Relaxed surfaces of Ba2C3 (C2/m)

Miller indices refer to the conventional cell with roughly a = 9.7 Å, b = 4.5 Å, c = 6.9 Å, beta = 128.9°. A slab's termination, or an adsorbate's site, needn't be the most stable one. Unless it was free, the lattice is the bulk crystal's, which may come from another functional.

A (110) slab with O added as an adsorbate (4 Ba, 6 C and 1 O atoms), relaxed in r2SCAN with the first 5 atoms held:
11
Lattice="5.3515 0 0 -1.4226 5.6644 0 0 0 21.6693" pbc="T T F"
Ba 0.637 3.898 6.791
C 0.631 1.111 7.563
C 3.895 5.63 7.601
C 3.292 4.447 7.76
Ba 3.265 1.737 8.662
Ba -1.281 5.111 10.558
C 3.961 2.447 11.394
C 2.807 0.058 11.554
C 3.384 1.208 11.595
O 4.172 3.297 12.523
Ba 1.396 3.021 12.556

A (110) slab with O added as an adsorbate (4 Ba, 6 C and 1 O atoms), relaxed in r2SCAN with the first 5 atoms held:
11
Lattice="5.3515 0 0 -1.4226 5.6644 0 0 0 21.6693" pbc="T T F"
Ba 0.637 3.898 6.791
C 0.631 1.111 7.563
C 3.895 5.63 7.601
C 3.292 4.447 7.76
Ba 3.265 1.737 8.662
Ba -1.088 5.405 10.52
C 4.404 2.629 11.377
C 2.804 0.535 11.462
C 3.661 1.581 11.59
Ba 1.521 3.131 12.533
O 0.726 5.553 12.513

A (110) slab with S added as an adsorbate (4 Ba, 6 C and 1 S atoms), relaxed in r2SCAN with the first 5 atoms held:
11
Lattice="5.3515 0 0 -1.4226 5.6644 0 0 0 21.6693" pbc="T T F"
Ba 0.637 3.898 6.791
C 0.631 1.111 7.563
C 3.895 5.63 7.601
C 3.292 4.447 7.76
Ba 3.265 1.737 8.662
Ba -1.068 5.342 10.54
C 4.446 2.554 11.261
C 2.901 0.442 11.621
C 3.721 1.527 11.555
Ba 1.61 3.054 12.633
S 1.998 0.134 13.211

A (110) slab with S added as an adsorbate (4 Ba, 6 C and 1 S atoms), relaxed in r2SCAN with the first 5 atoms held:
11
Lattice="5.3515 0 0 -1.4226 5.6644 0 0 0 21.6693" pbc="T T F"
Ba 0.637 3.898 6.791
C 0.631 1.111 7.563
C 3.895 5.63 7.601
C 3.292 4.447 7.76
Ba 3.265 1.737 8.662
Ba -1.25 5.21 10.736
C 3.828 2.482 11.303
C 3.377 1.32 11.646
C 2.929 0.104 12.07
Ba 1.272 2.819 12.889
S 2.557 5.393 13.574

A (110) slab (4 Ba and 6 C atoms), relaxed in r2SCAN with the first 5 atoms held:
10
Lattice="5.3515 0 0 -1.4226 5.6644 0 0 0 21.6693" pbc="T T F"
Ba 0.637 3.898 6.791
C 0.631 1.111 7.563
C 3.895 5.63 7.601
C 3.292 4.447 7.76
Ba 3.265 1.737 8.662
Ba -1.231 5.263 10.5
C 4.093 2.558 11.402
C 2.843 0.22 11.6
C 3.496 1.372 11.564
Ba 1.401 3.108 12.379

A (110) slab (4 Ba and 6 C atoms), relaxed in HSE06+D4 with the first 5 atoms held:
10
Lattice="5.3515 0 0 -1.4226 5.6644 0 0 0 21.6693" pbc="T T F"
Ba 0.637 3.898 6.791
C 0.631 1.111 7.563
C 3.895 5.63 7.601
C 3.292 4.447 7.76
Ba 3.265 1.737 8.662
Ba -1.24 5.265 10.473
C 4.089 2.556 11.372
C 2.823 0.232 11.528
C 3.486 1.375 11.52
Ba 1.4 3.12 12.293

A (110) slab with S added as an adsorbate (4 Ba, 6 C and 1 S atoms), relaxed in HSE06+D4 with the first 5 atoms held:
11
Lattice="5.3515 0 0 -1.4226 5.6644 0 0 0 21.6693" pbc="T T F"
Ba 0.637 3.898 6.791
C 0.631 1.111 7.563
C 3.895 5.63 7.601
C 3.292 4.447 7.76
Ba 3.265 1.737 8.662
Ba -1.054 5.368 10.5
C 4.5 2.577 11.242
C 2.885 0.516 11.533
C 3.745 1.572 11.505
Ba 1.621 3.056 12.608
S 2.032 0.153 13.121
